Relaxed point defects in WTa3Si4As4 (P4mm)

Each is one defect in a periodic cell, named by the atoms that it adds and removes. Nearby atoms may have rearranged, and its site needn't be the most stable one. Unless it was free, the lattice is the bulk crystal's, which may come from another functional.

One interstitial H atom (As16HSi16Ta12W4), relaxed in LDA with the lattice free:
49
Lattice="9.7794 0 0 0 9.7794 0 -4.8897 -4.8897 7.7617" pbc="T T T"
Si 3.669 1.223 0.011
Si 6.128 1.223 0.011
Si 3.669 8.544 0.011
Si 6.128 8.544 0.011
W 0.009 4.883 1.787
W 0.009 -0.006 1.93
W 4.899 -0.006 1.915
W 4.899 4.883 1.93
Ta 2.447 2.445 1.968
Ta 7.35 2.445 1.968
Ta 2.447 7.322 1.968
Ta 7.35 7.322 1.968
As 2.456 -0.006 2.987
As 7.342 -0.006 2.987
As 0.009 2.446 2.983
As 4.899 2.436 2.987
As 2.446 4.883 2.983
As 7.351 4.883 2.983
As 0.009 7.32 2.983
As 4.899 7.33 2.987
H 0.009 4.883 3.532
As -2.436 -2.451 4.736
As 2.454 -2.451 4.736
As 0.009 -0.006 4.67
As 4.899 -0.006 4.708
As -2.436 2.438 4.736
As 2.454 2.438 4.736
As 4.899 4.883 4.67
As 0.009 4.883 5.162
Ta 4.899 -2.466 5.754
Ta 0.009 -2.417 5.79
Ta -2.421 -0.006 5.754
Ta 2.439 -0.006 5.754
Ta 0.009 2.404 5.79
Ta 4.899 2.454 5.754
Ta -2.47 4.883 5.79
Ta 2.488 4.883 5.79
Si -3.651 -1.236 7.709
Si 3.669 -1.236 7.709
Si -3.651 1.223 7.709
Si 3.669 1.223 7.709
Si -3.666 -3.671 7.756
Si 3.684 -3.671 7.756
Si -1.216 -1.221 7.756
Si 1.234 -1.221 7.756
Si -1.216 1.208 7.756
Si 1.234 1.208 7.756
Si -3.666 3.659 7.756
Si 3.684 3.659 7.756
